Hexagonal Sc3CuS3Se2 from first principles

The formula and the starting structure were drawn at random, so another structure may well be more stable.

VASP relaxed the cell in PBE, with PBE PAW potentials (S, Sc_sv, Cu, Se), a 500 eV cutoff, Gaussian smearing of 0.02 eV. That geometry also served for the hybrid HSEsol (VASP). A copy was also relaxed with the machine-learned potential MACE-MPA-0.

Computing times, on virtual CPUs of a shared server
Method | k-points | One run
PBE (VASP) | 4×4×7 | not given
MS2 (GPAW) | 4×4×7 | 27 min on 4 CPUs
HSEsol (VASP) | 2×2×4 | not given
MACE-MPA-0 | n/a | under 1 s on 1 CPU
One run is the wall time to compute the 9-atom cell from scratch, at fixed geometry with those k-points, plus any analysis of its bands, orbitals and charges, which differs between methods.

The HSEsol k-mesh misses a band edge, which was reached by a step of 0.15 eV along the PBE bands. The formation energy's elemental references include the S8 molecule.

data_Sc3CuS3Se2
_symmetry_space_group_name_H-M 'P-62m'
_symmetry_Int_Tables_number 189
_cell_length_a 8.648
_cell_length_b 8.648
_cell_length_c 4.13
_cell_angle_alpha 90
_cell_angle_beta 90
_cell_angle_gamma 120
loop_
_atom_site_label
_atom_site_fract_x
_atom_site_fract_y
_atom_site_fract_z
S1 0 0.2543 0.5
Sc1 0 0.3999 0
Cu1 0 0 0.5
Se1 0.3333 0.6667 0

Sc has 2 S at 2.42 and 2 Se at 2.64 Å; Cu has 3 S at 2.20 Å.

Property | Method and value
Band gap (eV) | PBE gives 1.36, HSEsol gives 2.34
Formation energy (eV/atom) | PBE gives −1.197, MACE-MPA-0 gives −1.188
Volume per atom (Å³) | PBE gives 29.72, MACE-MPA-0 gives 30.00
Mean static permittivity | PBE gives 10.7
Bulk modulus (GPa) | PBE gives 45, MACE-MPA-0 gives 43
Harmonic-mean hole mass (m_e) | PBE gives 1.44

In PBE the gap is indirect; the valence edge is mainly Cu d and S p; the conduction edge is mainly Sc d.

At 0 K, PBE finds no imaginary vibration at the zone centre.